Relaxed surfaces of CaNiSi2O6 (C2/c)

Miller indices refer to the conventional cell with roughly a = 9.7 Å, b = 8.9 Å, c = 5.2 Å, beta = 105.9°. A slab's termination, or an adsorbate's site, needn't be the most stable one. Unless it was free, the lattice is the bulk crystal's, which may come from another functional.

A (110) slab with H2O added as an adsorbate (8 Ca, 2 H, 8 Ni, 49 O and 16 Si atoms), relaxed in r2SCAN with the first 22 atoms held:
83
Lattice="5.2345 0 0 -2.5547 12.9137 0 0 0 29.3549" pbc="T T F"
O 1.908 6.133 6.663
O -1.99 12.588 6.664
Si 0.874 0.802 7.722
O 2.244 1.764 7.662
Si 2.216 7.259 7.721
O 3.586 8.22 7.66
O -0.281 1.998 7.879
O 1.062 8.456 7.878
Ca 1.441 4.376 8.01
Ca 2.78 10.833 8.011
Si 3.518 2.093 8.675
Si -0.375 8.55 8.673
O 3.307 3.646 9.107
O 2.279 6.375 9.108
O -0.585 10.104 9.105
O -1.617 12.831 9.108
Ni 3.9 5.531 9.787
Ni 0.005 11.987 9.788
O 3.491 0.983 9.885
O -0.402 7.441 9.883
O 0.432 4.782 10.318
O 1.772 11.238 10.32
Ni -0.028 0.238 10.799
Ni 1.311 6.708 10.784
O 0.724 2.125 10.937
O 2.054 8.594 10.907
Si 0.427 3.603 11.422
Si 1.76 10.06 11.421
O 3.073 5.9 11.579
O -0.821 12.345 11.587
Ca 2.656 1.526 12.017
Ca -1.262 8.005 11.995
O 4.235 3.611 12.289
O 0.345 10.071 12.308
O 1.631 3.876 12.566
O 2.974 10.31 12.561
O 4.439 0.183 12.7
Si 3.046 4.731 12.682
O 0.539 6.747 12.656
Si -0.857 11.182 12.696
Si 4.759 0.652 14.186
O 0.935 1.534 14.233
O 3.355 5.147 14.178
Si 0.819 7.157 14.158
O -0.582 11.584 14.202
O 2.218 8.04 14.3
O 3.567 1.804 14.496
O -0.387 8.259 14.552
Ca -0.095 3.837 14.84
Ca 1.293 10.398 14.811
O 0.803 5.965 15.239
Si 2.15 1.785 15.367
Si 3.435 8.274 15.436
O 2.179 12.471 15.361
O 1.847 3.243 15.919
Ni 2.559 5.158 16.026
O 3.153 9.73 16.003
Ni -1.31 11.635 16.117
O 2.142 0.596 16.446
O 3.407 7.073 16.514
O 4.282 4.476 16.945
O 0.42 10.803 16.924
Ni -0.048 6.303 17.024
Ni 1.308 12.791 17.303
O 4.573 1.844 17.534
O 1.593 5.462 17.714
O 0.488 8.123 17.714
O -2.168 11.997 17.93
Si 4.292 3.318 18.103
Si 0.392 9.686 18.095
Ca 1.377 1.278 18.541
Ca 2.422 7.403 18.762
O 2.835 3.362 18.887
O 1.752 9.869 19.037
Si 1.691 4.572 19.088
O -0.91 9.917 19.077
Si 3.024 10.909 19.112
O 3.146 0.006 19.196
O 0.313 3.631 19.155
H 0.267 12.1 19.585
O 2.041 5.673 20.158
O -2.197 11.69 20.546
H 2.254 12.249 20.652

A (110) slab with H2O added as an adsorbate (8 Ca, 2 H, 8 Ni, 49 O and 16 Si atoms), relaxed in r2SCAN with the first 22 atoms held:
83
Lattice="5.2345 0 0 -2.5547 12.9137 0 0 0 29.3549" pbc="T T F"
O 1.908 6.133 6.663
O -1.99 12.588 6.664
Si 0.874 0.802 7.722
O 2.244 1.764 7.662
Si 2.216 7.259 7.721
O 3.586 8.22 7.66
O -0.281 1.998 7.879
O 1.062 8.456 7.878
Ca 1.441 4.376 8.01
Ca 2.78 10.833 8.011
Si 3.518 2.093 8.675
Si -0.375 8.55 8.673
O 3.307 3.646 9.107
O 2.279 6.375 9.108
O -0.585 10.104 9.105
O -1.617 12.831 9.108
Ni 3.9 5.531 9.787
Ni 0.005 11.987 9.788
O 3.491 0.983 9.885
O -0.402 7.441 9.883
O 0.432 4.782 10.318
O 1.772 11.238 10.32
Ni -0.027 0.237 10.799
Ni 1.311 6.708 10.784
O 0.726 2.124 10.936
O 2.052 8.595 10.91
Si 0.427 3.602 11.42
Si 1.759 10.062 11.423
O 3.073 5.898 11.581
O -0.822 12.347 11.586
Ca 2.659 1.525 12.015
Ca -1.262 8.007 11.996
O 4.233 3.607 12.285
O 0.346 10.076 12.311
O 1.629 3.876 12.567
O 2.974 10.311 12.561
O 4.44 0.182 12.706
Si 3.047 4.728 12.681
O 0.539 6.746 12.652
Si -0.858 11.186 12.699
Si 4.76 0.653 14.191
O 0.934 1.539 14.232
O 3.359 5.137 14.178
Si 0.827 7.16 14.152
O -0.588 11.593 14.204
O 2.231 8.035 14.289
O 3.569 1.808 14.5
O -0.377 8.265 14.544
Ca -0.083 3.844 14.835
Ca 1.285 10.399 14.813
O 0.815 5.964 15.229
Si 2.151 1.783 15.364
Si 3.444 8.28 15.427
O 2.176 12.478 15.372
O 1.846 3.232 15.941
Ni 2.571 5.159 16.026
O 3.151 9.736 15.986
Ni -1.323 11.634 16.128
O 2.134 0.588 16.437
O 3.431 7.08 16.506
O 4.293 4.48 16.944
O 0.409 10.816 16.92
Ni -0.024 6.316 17.014
Ni 1.283 12.777 17.32
O 4.551 1.848 17.575
O 0.572 8.137 17.629
O 1.613 5.477 17.71
O -2.199 11.989 17.972
Si 4.295 3.338 18.116
Si 0.385 9.679 18.072
Ca 1.386 1.325 18.486
Ca 2.461 7.448 18.744
O 2.846 3.397 18.913
O -1.001 9.756 18.958
Si 1.698 4.609 19.094
O 1.69 9.889 19.079
Si 3.021 10.852 19.111
O 0.325 3.654 19.156
O 0.401 12.802 19.151
H 1.066 12.833 19.843
O 2.037 5.717 20.159
O -2.18 11.536 20.597
H -1.294 11.788 20.875

A (110) slab with NH3 added as an adsorbate (8 Ca, 3 H, 1 N, 8 Ni, 48 O and 16 Si atoms), relaxed in r2SCAN with the first 22 atoms held:
84
Lattice="5.2345 0 0 -2.5547 12.9137 0 0 0 29.3549" pbc="T T F"
O 1.908 6.133 6.663
O -1.99 12.588 6.664
Si 0.874 0.802 7.722
O 2.244 1.764 7.662
Si 2.216 7.259 7.721
O 3.586 8.22 7.66
O -0.281 1.998 7.879
O 1.062 8.456 7.878
Ca 1.441 4.376 8.01
Ca 2.78 10.833 8.011
Si 3.518 2.093 8.675
Si -0.375 8.55 8.673
O 3.307 3.646 9.107
O 2.279 6.375 9.108
O -0.585 10.104 9.105
O -1.617 12.831 9.108
Ni 3.9 5.531 9.787
Ni 0.005 11.987 9.788
O 3.491 0.983 9.885
O -0.402 7.441 9.883
O 0.432 4.782 10.318
O 1.772 11.238 10.32
Ni -0.027 0.245 10.79
Ni 1.312 6.705 10.786
O 0.722 2.132 10.925
O 2.058 8.592 10.92
Si 0.425 3.605 11.422
Si 1.763 10.062 11.425
O 3.073 5.894 11.582
O -0.819 12.35 11.587
Ca 2.645 1.538 12.009
Ca -1.256 8 11.999
O 4.236 3.607 12.297
O 0.344 10.067 12.305
O 1.632 3.868 12.567
O 2.974 10.321 12.567
O 4.44 0.242 12.674
Si 3.045 4.729 12.689
O 0.538 6.718 12.659
Si -0.851 11.185 12.695
Si 4.739 0.665 14.171
O 3.35 5.144 14.185
Si 0.835 7.131 14.157
O -0.556 11.596 14.195
O 0.916 1.528 14.292
O 2.243 8.002 14.284
O 3.544 1.786 14.547
O -0.36 8.248 14.55
Ca -0.089 3.851 14.843
Ca 1.246 10.323 14.853
O 0.811 5.962 15.26
O 2.154 12.423 15.29
Si 2.128 1.791 15.432
Si 3.453 8.251 15.427
O 1.835 3.264 15.927
O 3.161 9.717 15.95
Ni 2.573 5.152 16.056
Ni -1.321 11.609 16.078
O 2.127 0.613 16.536
O 3.434 7.068 16.522
O 4.302 4.426 16.955
O 0.39 10.868 16.976
Ni -0.03 6.312 17.052
Ni 1.342 12.805 17.097
O 4.523 1.772 17.687
O 1.605 5.484 17.736
O 0.512 8.19 17.73
O -2.271 11.932 17.777
Si 4.29 3.304 18.156
Si 0.334 9.744 18.166
Ca 1.179 1.006 18.832
Ca 2.414 7.474 18.809
O 2.858 3.417 18.956
O -1.064 9.886 19.019
Si 1.69 4.594 19.116
Si 2.957 11.021 19.142
O 0.324 3.63 19.183
O 1.634 10.007 19.161
O 1.991 5.72 20.181
O -2.156 12.115 20.27
H 3.872 0.002 20.482
N 2.976 0.506 20.516
H -0.217 12.826 21.046
H 3.152 1.335 21.077

A (110) slab with NH3 added as an adsorbate (8 Ca, 3 H, 1 N, 8 Ni, 48 O and 16 Si atoms), relaxed in r2SCAN with the first 22 atoms held:
84
Lattice="5.2345 0 0 -2.5547 12.9137 0 0 0 29.3549" pbc="T T F"
O 1.908 6.133 6.663
O -1.99 12.588 6.664
Si 0.874 0.802 7.722
O 2.244 1.764 7.662
Si 2.216 7.259 7.721
O 3.586 8.22 7.66
O -0.281 1.998 7.879
O 1.062 8.456 7.878
Ca 1.441 4.376 8.01
Ca 2.78 10.833 8.011
Si 3.518 2.093 8.675
Si -0.375 8.55 8.673
O 3.307 3.646 9.107
O 2.279 6.375 9.108
O -0.585 10.104 9.105
O -1.617 12.831 9.108
Ni 3.9 5.531 9.787
Ni 0.005 11.987 9.788
O 3.491 0.983 9.885
O -0.402 7.441 9.883
O 0.432 4.782 10.318
O 1.772 11.238 10.32
Ni -0.027 0.236 10.802
Ni 1.311 6.709 10.783
O 0.726 2.123 10.939
O 2.051 8.596 10.908
Si 0.427 3.602 11.42
Si 1.759 10.062 11.423
O 3.073 5.9 11.58
O -0.821 12.346 11.587
Ca 2.66 1.524 12.018
Ca -1.262 8.009 11.992
O 4.233 3.608 12.284
O 0.346 10.077 12.312
O 1.628 3.877 12.568
O 0.538 6.75 12.648
O 2.974 10.311 12.561
O 4.441 0.179 12.713
Si 3.046 4.729 12.68
Si -0.858 11.185 12.7
Si 0.822 7.165 14.148
Si 4.764 0.653 14.198
O 0.939 1.54 14.231
O 3.359 5.138 14.177
O -0.59 11.591 14.206
O 2.222 8.046 14.288
O 3.574 1.812 14.5
O -0.385 8.267 14.539
Ca -0.086 3.839 14.834
Ca 1.291 10.417 14.816
O 0.811 5.966 15.222
Si 2.156 1.782 15.365
Si 3.438 8.285 15.422
O 2.182 12.483 15.384
O 1.845 3.231 15.943
Ni 2.562 5.161 16.018
O 3.154 9.738 15.994
Ni -1.316 11.644 16.135
O 2.14 0.588 16.436
O 3.42 7.082 16.498
O 4.283 4.496 16.938
O 0.414 10.82 16.934
Ni -0.034 6.315 17.002
Ni 1.294 12.788 17.378
O 4.537 1.877 17.562
O 0.559 8.128 17.615
O 1.604 5.482 17.704
O -2.152 11.985 18.001
Si 4.282 3.36 18.113
Si 0.371 9.663 18.06
Ca 1.368 1.358 18.468
Ca 2.458 7.443 18.719
O 2.837 3.418 18.915
O -1.002 9.758 18.964
Si 1.685 4.623 19.094
O 1.675 9.868 19.079
Si 3.003 10.84 19.124
O 0.309 3.676 19.158
N 3.098 0.027 19.26
H 0.303 12.079 19.741
H 3.78 0.469 19.87
O 2.022 5.737 20.154
O -2.1 11.477 20.624
H 2.361 11.436 21.189

A (110) slab with NH3 added as an adsorbate (8 Ca, 3 H, 1 N, 8 Ni, 48 O and 16 Si atoms), relaxed in r2SCAN with the first 22 atoms held:
84
Lattice="5.2345 0 0 -2.5547 12.9137 0 0 0 29.3549" pbc="T T F"
O 1.908 6.133 6.663
O -1.99 12.588 6.664
Si 0.874 0.802 7.722
O 2.244 1.764 7.662
Si 2.216 7.259 7.721
O 3.586 8.22 7.66
O -0.281 1.998 7.879
O 1.062 8.456 7.878
Ca 1.441 4.376 8.01
Ca 2.78 10.833 8.011
Si 3.518 2.093 8.675
Si -0.375 8.55 8.673
O 3.307 3.646 9.107
O 2.279 6.375 9.108
O -0.585 10.104 9.105
O -1.617 12.831 9.108
Ni 3.9 5.531 9.787
Ni 0.005 11.987 9.788
O 3.491 0.983 9.885
O -0.402 7.441 9.883
O 0.432 4.782 10.318
O 1.772 11.238 10.32
Ni -0.027 0.236 10.801
Ni 1.311 6.709 10.782
O 0.726 2.122 10.938
O 2.05 8.597 10.908
Si 0.427 3.601 11.419
Si 1.759 10.063 11.424
O 3.073 5.899 11.579
O -0.821 12.347 11.589
Ca 2.66 1.523 12.018
Ca -1.263 8.01 11.989
O 4.232 3.606 12.282
O 0.347 10.079 12.315
O 1.628 3.877 12.567
O 0.537 6.752 12.645
O 2.976 10.31 12.561
O 4.44 0.175 12.714
Si 3.046 4.728 12.678
Si -0.858 11.186 12.702
Si 0.821 7.165 14.144
Si 4.762 0.648 14.199
O 0.936 1.538 14.233
O 3.36 5.136 14.175
O -0.592 11.591 14.21
O 2.221 8.047 14.286
O 3.57 1.807 14.5
O -0.385 8.268 14.536
Ca -0.086 3.835 14.832
Ca 1.286 10.415 14.823
O 0.812 5.964 15.216
Si 2.153 1.779 15.366
Si 3.438 8.285 15.419
O 2.18 12.48 15.387
O 1.845 3.229 15.943
Ni 2.563 5.158 16.013
O 3.152 9.736 15.997
Ni -1.319 11.643 16.141
O 2.134 0.586 16.438
O 3.422 7.079 16.491
O 4.283 4.496 16.935
O 0.406 10.816 16.944
Ni -0.033 6.31 16.995
Ni 1.29 12.795 17.383
O 4.539 1.881 17.559
O 0.564 8.122 17.598
O 1.606 5.481 17.698
O -2.155 11.984 18.014
Si 4.283 3.363 18.112
Si 0.368 9.65 18.059
Ca 1.372 1.37 18.474
Ca 2.466 7.443 18.697
O 2.84 3.425 18.917
O -1.016 9.72 18.958
Si 1.687 4.629 19.091
O 1.675 9.85 19.077
Si 3.004 10.826 19.118
O 0.311 3.682 19.156
N 3.1 0.045 19.256
H 0.318 12.092 19.734
H 3.806 0.462 19.857
O 2.022 5.748 20.148
O -2.124 11.528 20.589
H 2.999 10.987 21.371

A (110) slab (8 Ca, 8 Ni, 48 O and 16 Si atoms), relaxed in r2SCAN with the first 22 atoms held:
80
Lattice="5.2345 0 0 -2.5547 12.9137 0 0 0 29.3549" pbc="T T F"
O 1.908 6.133 6.663
O -1.99 12.588 6.664
Si 0.874 0.802 7.722
O 2.244 1.764 7.662
Si 2.216 7.259 7.721
O 3.586 8.22 7.66
O -0.281 1.998 7.879
O 1.062 8.456 7.878
Ca 1.441 4.376 8.01
Ca 2.78 10.833 8.011
Si 3.518 2.093 8.675
Si -0.375 8.55 8.673
O 3.307 3.646 9.107
O 2.279 6.375 9.108
O -0.585 10.104 9.105
O -1.617 12.831 9.108
Ni 3.9 5.531 9.787
Ni 0.005 11.987 9.788
O 3.491 0.983 9.885
O -0.402 7.441 9.883
O 0.432 4.782 10.318
O 1.772 11.238 10.32
Ni -0.028 0.246 10.788
Ni 1.313 6.703 10.787
O 0.721 2.133 10.92
O 2.061 8.59 10.921
Si 0.425 3.605 11.422
Si 1.765 10.061 11.424
O 3.075 5.893 11.584
O -0.821 12.349 11.585
Ca 2.641 1.54 12.005
Ca -1.253 7.996 12.004
O 4.238 3.608 12.3
O 0.342 10.064 12.3
O 1.634 3.865 12.566
O 2.973 10.322 12.568
O 4.435 0.253 12.664
Si 3.046 4.727 12.691
O 0.542 6.71 12.664
Si -0.849 11.184 12.692
Si 4.736 0.666 14.163
O 3.346 5.141 14.19
Si 0.842 7.123 14.162
O -0.548 11.597 14.191
O 0.914 1.528 14.289
O 2.253 7.985 14.289
O 3.545 1.785 14.555
O -0.351 8.242 14.555
Ca -0.093 3.853 14.848
Ca 1.247 10.309 14.849
O 0.813 5.957 15.269
O 2.153 12.414 15.27
Si 2.122 1.789 15.432
Si 3.462 8.245 15.432
O 1.826 3.26 15.934
O 3.167 9.716 15.935
Ni 2.575 5.146 16.066
Ni -1.319 11.603 16.067
O 2.116 0.612 16.537
O 3.455 7.068 16.536
O 4.291 4.408 16.969
O 0.396 10.865 16.97
Ni -0.013 6.317 17.066
Ni 1.327 12.775 17.066
O 4.475 1.746 17.746
O 1.608 5.475 17.746
O 0.579 8.202 17.745
O -2.286 11.931 17.747
Si 4.264 3.299 18.179
Si 0.369 9.755 18.178
Ca 1.106 1.013 18.842
Ca 2.447 7.472 18.841
O 2.828 3.394 18.974
O -1.067 9.849 18.974
Si 1.673 4.59 19.132
Si 3.013 11.045 19.132
O 0.303 3.628 19.192
O 1.644 10.082 19.191
O 1.984 5.716 20.19
O -1.913 12.171 20.192
